Relaxed surfaces of CdInSbTe (R3m)

Miller indices refer to the conventional cell with roughly a = 4.6 Å, c = 45.3 Å. A slab's termination, or an adsorbate's site, needn't be the most stable one. Unless it was free, the lattice is the bulk crystal's, which may come from another functional.

A (11-20) slab (10 Cd, 10 In, 10 Sb and 10 Te atoms), relaxed in r2SCAN+rVV10:
40
Lattice="7.978 0 0 2.6593 15.1043 0 0 0 23.5922" pbc="T T F"
Sb 2.543 6.72 6.88
Sb 5.187 10.426 6.876
Te 7.988 2.797 6.985
Te 7.964 14.056 6.993
Cd 2.407 4.089 7.734
In 4.994 7.716 7.748
Cd 7.687 0.197 7.752
In 7.641 11.375 7.759
Cd 6.788 3.683 9.384
In 1.482 7.396 9.408
In 4.147 11.17 9.4
Cd 6.787 15.006 9.385
Te 4.109 2.695 9.49
Sb 6.779 6.489 9.501
Sb 9.45 10.265 9.537
Te 4.112 14.03 9.52
Te 8.062 2.736 11.796
Cd 2.781 3.706 11.796
Sb 2.741 6.515 11.796
In 5.421 7.414 11.796
Sb 5.396 10.296 11.796
In 8.068 11.209 11.796
Te 8.053 14.072 11.796
Cd 2.76 15.049 11.796
Te 4.109 2.695 14.102
Sb 6.779 6.489 14.091
Sb 9.45 10.265 14.055
Te 4.112 14.03 14.072
Cd 6.788 3.683 14.208
In 1.482 7.396 14.184
In 4.147 11.17 14.192
Cd 6.787 15.006 14.208
Cd 7.687 0.197 15.84
In 4.994 7.716 15.845
In 7.641 11.375 15.833
Cd 2.407 4.089 15.858
Te 7.988 2.797 16.607
Te 7.964 14.056 16.599
Sb 2.543 6.72 16.712
Sb 5.187 10.426 16.716

A (1 0 -1 16) slab (10 Cd, 10 In, 10 Sb and 10 Te atoms), relaxed in r2SCAN+rVV10 with the first 8 atoms held:
40
Lattice="4.6061 0 0 0 26.0913 0 0 0 23.6911" pbc="T T F"
Cd 0 0.099 11.809
Sb 2.303 4.967 11.843
Sb 2.303 11.488 11.846
Cd 0 19.656 11.825
In 0 6.581 11.867
In 0 13.092 11.883
Te 2.303 17.997 11.866
Te 2.303 24.518 11.867
Sb 2.303 4.728 6.915
Sb 2.303 24.391 6.876
Te 2.303 17.905 7.046
Te 2.303 11.317 7.082
In 0 6.082 7.7
In 0 25.741 7.737
Cd 0 12.636 7.851
Cd 0 19.244 7.871
Cd 2.303 23.119 9.346
Cd 2.303 16.486 9.428
In 2.303 3.391 9.46
Sb 0 8.223 9.526
In 2.303 9.814 9.535
Sb 0 1.76 9.568
Te 0 14.805 9.581
Te 0 21.359 9.623
Sb 0 14.796 14.131
Te 0 21.349 14.109
Te 0 1.713 14.153
Cd 2.303 3.427 14.212
Sb 0 8.228 14.163
In 2.303 9.837 14.242
In 2.303 16.411 14.281
Cd 2.303 23.101 14.271
Cd 0 6.085 15.938
In 0 12.62 15.93
In 0 19.206 15.856
Cd 0 25.709 15.924
Te 2.303 4.745 16.71
Sb 2.303 11.276 16.727
Sb 2.303 17.872 16.713
Te 2.303 24.357 16.747

A (11-23) slab (10 Cd, 10 In, 10 Sb and 10 Te atoms), relaxed in r2SCAN+rVV10 with the first 16 atoms held:
40
Lattice="7.978 0 0 -1.3297 15.2789 0 0 0 25.3329" pbc="T T F"
Te 3.989 1.707 10.601
Cd 6.648 2.711 10.754
Sb 6.648 5.469 11.175
In 1.33 6.373 11.313
Sb 1.33 9.198 11.743
In 3.989 10.087 11.879
Te 3.989 12.908 12.309
Cd 6.648 13.89 12.459
Te 0 1.36 12.878
Cd 2.659 2.364 13.031
Sb 2.659 5.122 13.452
In 5.319 6.026 13.589
Sb 5.319 8.851 14.02
In 0 9.74 14.156
Te 0 12.56 14.586
Cd 2.659 13.543 14.736
Sb 1.092 9.983 6.803
Te 3.942 13.684 7.615
In 3.385 10.926 7.866
Te -0.15 2.134 8.251
Cd 6.33 14.704 8.611
Sb 2.292 6.052 8.652
Cd 2.229 3.327 9.118
In 0.168 10.249 9.352
Sb 5.347 9.597 9.451
In 4.757 6.825 9.597
Cd 2.652 14.217 10.049
Te 0.042 13.118 10.134
Te 3.995 1.043 15.178
Cd 6.719 1.924 15.337
Sb 6.923 4.754 15.557
In 1.549 6.05 15.896
In 3.52 9.765 15.936
Cd 6.238 13.568 16.485
Sb 1.045 8.738 16.626
Cd 2.192 2.109 17.039
Te 3.822 12.316 17.042
In 4.782 4.77 17.2
Te 7.817 0.756 17.67
Sb 2.354 4.614 18.303

A (1 0 -1 10) slab (8 Cd, 8 In, 8 Sb and 8 Te atoms), relaxed in r2SCAN+rVV10 with the first 13 atoms held:
32
Lattice="4.6061 0 0 0 20.1232 0 0 0 25.2507" pbc="T T F"
Cd 2.303 13.308 10.528
In 0 3.178 10.588
Te 2.303 7.955 11.697
Sb 0 18.037 11.679
Cd 0 9.58 12.038
In 2.303 19.603 12.072
Sb 0 4.26 13.178
Te 2.303 14.303 13.195
Cd 0 15.944 13.522
In 2.303 5.814 13.582
Sb 2.303 0.55 14.673
Te 0 10.591 14.691
Cd 2.303 12.216 15.032
Sb 0 18.819 6.981
Te 2.303 8.765 7.109
In 2.303 19.967 8.042
Cd 0 9.846 8.153
Sb 2.303 15.17 8.461
Te 0 5.124 8.607
Cd 2.303 6.688 9.023
In 0 16.825 9.065
Sb 2.303 1.613 10.243
Te 0 11.664 10.267
In 0 2.136 15.136
Cd 2.303 18.284 15.971
Sb 2.303 6.875 16.259
Te 0 16.759 16.375
In 0 8.459 16.526
Cd 0 14.173 17.391
In 2.303 4.334 17.492
Te 2.303 12.729 17.837
Sb 0 2.832 17.928

A (1 0 -1 10) slab (8 Cd, 8 In, 8 Sb and 8 Te atoms), relaxed in r2SCAN+rVV10 with the first 13 atoms held:
32
Lattice="4.6061 0 0 0 20.1232 0 0 0 25.2507" pbc="T T F"
Cd 2.303 13.308 10.528
In 0 3.178 10.588
Te 2.303 7.955 11.697
Sb 0 18.037 11.679
Cd 0 9.58 12.038
In 2.303 19.603 12.072
Sb 0 4.26 13.178
Te 2.303 14.303 13.195
Cd 0 15.944 13.522
In 2.303 5.814 13.582
Sb 2.303 0.55 14.673
Te 0 10.591 14.691
Cd 2.303 12.216 15.032
Sb 0 18.911 6.91
Te 2.303 8.749 7.103
In 2.303 20.035 8.003
Cd 0 9.829 8.143
Te 0 5.121 8.602
Sb 2.303 15.327 8.619
Cd 2.303 6.681 9.035
In 0 16.94 9.001
Sb 2.303 1.614 10.245
Te 0 11.668 10.241
In 0 2.143 15.143
Cd 2.303 18.285 15.969
Sb 2.303 6.907 16.238
Te 0 16.756 16.362
In 0 8.5 16.616
Cd 0 14.169 17.388
In 2.303 4.367 17.458
Te 2.303 12.734 17.838
Sb 0 2.857 17.922
